Relaxed crystal structures

Ba4HfO6 (R-3c), relaxed in r2SCANh:
{"group": "R-3c", "cell": {"a": 10.379, "c": 12.893}, "sites": [["Ba", "6a", 0, 0, 0.25], ["Ba", "18e", 0.3615, 0, 0.25], ["Hf", "6b", 0, 0, 0], ["O", "36f", 0.023, 0.1761, 0.4044]]}
